Relaxed point defects in YBiO3 (R3c)

Each is one defect in a periodic cell, named by the atoms that it adds and removes. Nearby atoms may have rearranged, and its site needn't be the most stable one. Unless it was free, the lattice is the bulk crystal's, which may come from another functional.

One interstitial F atom (Bi12FO36Y12, charge -1), loosely relaxed in r2SCAN:
61
Lattice="6.0545 -6.9911 -5.0082 -3.0273 8.7389 -5.0082 6.0545 6.9911 5.0082" pbc="T T T"
Y 3.038 1.78 -9.951
O 2.229 3.137 -8.15
Bi 2.95 1.68 -6.739
O 4.485 -0.319 -5.873
O 6.705 1.541 -5.883
O 7.42 5.007 -5.879
O 1.37 5.111 -5.865
O 3.751 6.75 -5.851
O 3.977 3.879 -5.822
Y 3.033 -1.745 -5.003
Y 6.03 3.482 -5.043
F 6.247 -3.718 -4.637
Bi 6.088 -0.03 -4.355
Bi 2.994 5.219 -4.329
O 1.671 3.267 -3.499
O -0.645 5.092 -3.47
O 2.415 -0.19 -3.412
O 5.06 2.157 -3.385
O 7.662 3.235 -3.373
O 5.418 5 -3.366
O 2.011 7.479 -3.397
O 4.702 8.538 -3.372
O 2.419 10.29 -3.385
O 4.666 -1.88 -3.255
O 8.451 -0.249 -3.322
O 8.08 7.33 -3.328
O -1.414 8.546 -3.303
O 8.276 -3.107 -3.167
Y 3.019 1.761 -2.581
Y 6.088 -3.52 -2.524
Y 9.087 1.737 -2.546
Y 0.003 7.015 -2.54
Y 6.035 6.962 -2.517
Bi -0.044 3.528 -1.917
Bi 6.069 3.465 -1.851
Bi 3.022 8.768 -1.856
Bi 3.058 -1.67 -1.806
Bi 9.162 -1.777 -1.742
O 1.473 1.326 -0.957
O 4.137 0.455 -0.918
O 7.459 1.536 -0.875
O 3.603 3.273 -0.873
O 9.704 3.334 -0.937
O 1.077 5.705 -0.914
O 7.068 5.668 -0.854
O 6.68 8.516 -0.901
O 4.03 10.932 -0.908
O 10.163 0.558 -0.843
O 4.412 6.739 -0.843
O 3.573 13.779 -0.81
Y 6.048 10.504 -0.098
Y 6.114 -0.021 -0.04
Y 3.024 5.218 0.048
Bi 3.039 1.705 0.607
Bi 9.112 1.791 0.659
Bi 6.039 6.991 0.688
Bi 3.022 12.253 0.68
O 4.99 9.177 1.513
O 8.095 3.971 1.676
O 4.745 5.083 1.654
Y 6.081 3.514 2.489

One interstitial F atom (Bi12FO36Y12, charge +1), loosely relaxed in r2SCAN:
61
Lattice="6.0545 -6.9911 -5.0082 -3.0273 8.7389 -5.0082 6.0545 6.9911 5.0082" pbc="T T T"
O 0.992 3.702 -7.557
Y 2.898 5.194 -7.42
Bi 3.222 1.521 -6.798
O 4.361 -0.212 -6.028
O 6.762 1.518 -5.909
O 7.416 4.994 -5.932
O 4.029 3.938 -5.813
O 3.802 6.778 -5.796
O 1.445 5.362 -5.599
Y 0.163 3.529 -5.295
Y 3.083 -1.785 -5.04
Y 6.063 3.483 -5.03
Y 3.031 8.726 -4.993
Bi 6.222 -0.003 -4.321
Bi 3.139 5.273 -4.229
F 6.276 -5.19 -3.833
O 2.43 -0.266 -3.451
O 1.69 3.231 -3.501
O -1.311 8.374 -3.466
O 8.376 -0.19 -3.403
O 5.149 2.186 -3.379
O -0.631 4.95 -3.442
O 5.587 5.078 -3.388
O 8.146 7.526 -3.356
O 4.835 8.803 -3.378
O 8.037 -3.081 -3.342
O 4.677 -1.92 -3.306
O 7.789 3.245 -3.342
O 2.176 7.405 -3.321
O 2.312 10.207 -3.34
Y 3.111 1.736 -2.634
Y 0.102 6.892 -2.593
Y 9.14 1.704 -2.481
Y 6.124 7.079 -2.528
Bi 0.079 3.391 -1.993
Bi 9.052 -1.906 -1.828
Bi 3.125 -1.592 -1.769
Bi 6.163 3.588 -1.845
Bi 2.981 8.792 -1.756
O 1.462 1.323 -1.086
O 4.072 0.294 -0.95
O 3.581 3.239 -0.918
O 7.151 5.649 -0.947
O 1.035 5.68 -0.885
O 4.469 6.767 -0.904
O 4.056 10.895 -0.895
O 3.64 13.704 -0.941
O 7.458 1.551 -0.8
O 9.775 3.203 -0.779
O 6.847 8.41 -0.786
O 10.061 0.5 -0.63
Y 3.072 5.226 -0.043
Bi 2.864 1.748 0.587
Bi 3.117 12.165 0.621
Bi 8.967 1.804 0.729
Bi 6.116 6.969 0.662
O 7.996 3.634 1.372
O 4.631 4.965 1.593
O 5.075 9.076 1.587
Y 6.022 3.462 2.416
Y 6.091 6.894 4.908

One interstitial F atom (Bi12FO36Y12, atomic moments summing to 0.9 μB), loosely relaxed in r2SCAN:
61
Lattice="6.0545 -6.9911 -5.0082 -3.0273 8.7389 -5.0082 6.0545 6.9911 5.0082" pbc="T T T"
O 1.068 3.746 -7.392
Y 2.911 5.206 -7.394
Bi 3.183 1.552 -6.801
O 4.338 -0.192 -6.022
O 6.706 1.51 -5.904
O 7.441 4.978 -5.936
O 4.014 3.946 -5.79
O 3.807 6.784 -5.792
O 1.44 5.424 -5.546
Y 0.194 3.533 -5.252
Y 3.083 -1.798 -5.057
Y 6.063 3.488 -5.037
Y 3.04 8.737 -5.006
Bi 6.201 0.001 -4.328
Bi 3.141 5.303 -4.194
F 6.222 -5.18 -3.85
O 2.445 -0.233 -3.467
O 1.707 3.258 -3.486
O -1.334 8.39 -3.456
O 8.374 -0.218 -3.412
O 5.143 2.185 -3.376
O 7.786 3.232 -3.377
O -0.653 4.952 -3.418
O 5.592 5.063 -3.396
O 8.102 7.575 -3.365
O 2.351 10.22 -3.352
O 8.042 -3.099 -3.348
O 4.687 -1.931 -3.323
O 2.128 7.415 -3.318
O 4.751 8.674 -3.324
Y 3.104 1.748 -2.628
Y 0.075 6.907 -2.587
Y 9.15 1.685 -2.486
Y 6.112 7.037 -2.51
Bi 0.031 3.392 -1.972
Bi 6.182 3.53 -1.85
Bi 9.074 -1.879 -1.829
Bi 3.105 -1.621 -1.808
Bi 3.036 8.767 -1.791
O 1.462 1.329 -1.077
O 4.069 0.302 -0.949
O 7.42 1.548 -0.875
O 3.588 3.231 -0.908
O 9.814 3.25 -0.886
O 7.153 5.642 -0.942
O 1.018 5.674 -0.883
O 4.461 6.746 -0.881
O 4.087 10.9 -0.892
O 3.647 13.7 -0.934
O 10.114 0.422 -0.821
O 6.841 8.395 -0.77
Y 3.059 5.213 -0.036
Bi 2.879 1.734 0.592
Bi 3.115 12.141 0.616
Bi 9.025 1.804 0.748
Bi 6.124 6.958 0.679
O 8.03 3.754 1.425
O 4.635 4.948 1.593
O 5.09 9.081 1.56
Y 6.05 3.465 2.412
Y 6.078 6.891 4.887
